Relaxed structures from a DFT study of gaseous Mo(MeCp)2; name: bis(methylcyclopentadienyl)molybdenum

They can include metastable forms and fragments. An ion may have rearranged or come apart. Learned potentials proposed many of the starting structures.

The neutral form of Mo(MeCp)2 (12 C, 14 H and 1 Mo atoms, triplet), relaxed in ωB97X-D3(BJ):
27
pbc="F F F"
Mo 0.535 0.099 0.459
C -1.13 -0.426 1.949
C -1.188 -1.416 0.926
C -2.355 -1.687 0.019
C 0.059 -2.103 0.92
C 0.896 -1.547 1.943
C 0.152 -0.499 2.587
H -1.936 0.263 2.203
H -3.028 -2.44 0.463
H -2.942 -0.773 -0.156
H -2.018 -2.07 -0.956
H 0.323 -2.92 0.248
H 1.887 -1.902 2.224
H 0.475 0.087 3.447
C 0.444 2.192 -0.473
C 0.448 1.276 -1.564
C -0.633 1.12 -2.596
C 1.662 0.535 -1.5
C 2.422 0.991 -0.373
C 1.661 2.028 0.269
H -0.35 2.906 -0.255
H -1.622 1.355 -2.174
H -0.662 0.092 -2.987
H -0.46 1.8 -3.447
H 1.959 -0.246 -2.2
H 3.421 0.658 -0.097
H 1.979 2.629 1.12

The cation of Mo(MeCp)2 (12 C, 14 H and 1 Mo atoms, charge +1, quartet), relaxed in ωB97X-D3(BJ):
27
pbc="F F F"
Mo 0.763 -0.277 -0.136
C 1.172 1.642 1.09
C 0.192 1.968 0.103
C -1.204 2.459 0.36
C 0.808 1.79 -1.173
C 2.159 1.376 -0.974
C 2.385 1.285 0.427
H 1.021 1.68 2.17
H -1.886 2.178 -0.455
H -1.2 3.558 0.429
H -1.601 2.067 1.308
H 0.327 1.963 -2.138
H 2.89 1.173 -1.758
H 3.32 0.998 0.91
C -0.523 -1.873 -1.208
C -1.123 -1.63 0.066
C -2.51 -1.111 0.316
C -0.172 -2.024 1.057
C 0.992 -2.523 0.4
C 0.775 -2.43 -1.003
H -0.992 -1.682 -2.175
H -3.214 -1.956 0.37
H -2.571 -0.564 1.268
H -2.845 -0.45 -0.496
H -0.324 -1.971 2.137
H 1.887 -2.913 0.887
H 1.473 -2.734 -1.783

The anion of Mo(MeCp)2 (12 C, 14 H and 1 Mo atoms, charge -1, doublet), relaxed in ωB97X-D3(BJ):
27
pbc="F F F"
Mo 0.156 0.065 0.179
C -0.377 -0.661 2.243
C -1.547 -0.726 1.403
C -2.866 -0.056 1.667
C -1.267 -1.663 0.345
C 0.076 -2.156 0.516
C 0.626 -1.535 1.693
H -0.286 -0.071 3.156
H -3.528 -0.673 2.307
H -2.718 0.914 2.17
H -3.399 0.142 0.722
H -1.968 -1.965 -0.434
H 0.571 -2.901 -0.108
H 1.613 -1.726 2.117
C 0.003 1.131 -1.79
C 1.349 0.642 -1.629
C 2.077 -0.276 -2.57
C 1.914 1.307 -0.483
C 0.917 2.183 0.074
C -0.269 2.074 -0.736
H -0.679 0.852 -2.595
H 1.379 -0.992 -3.035
H 2.84 -0.861 -2.032
H 2.586 0.278 -3.384
H 2.937 1.185 -0.122
H 1.051 2.846 0.929
H -1.192 2.641 -0.603
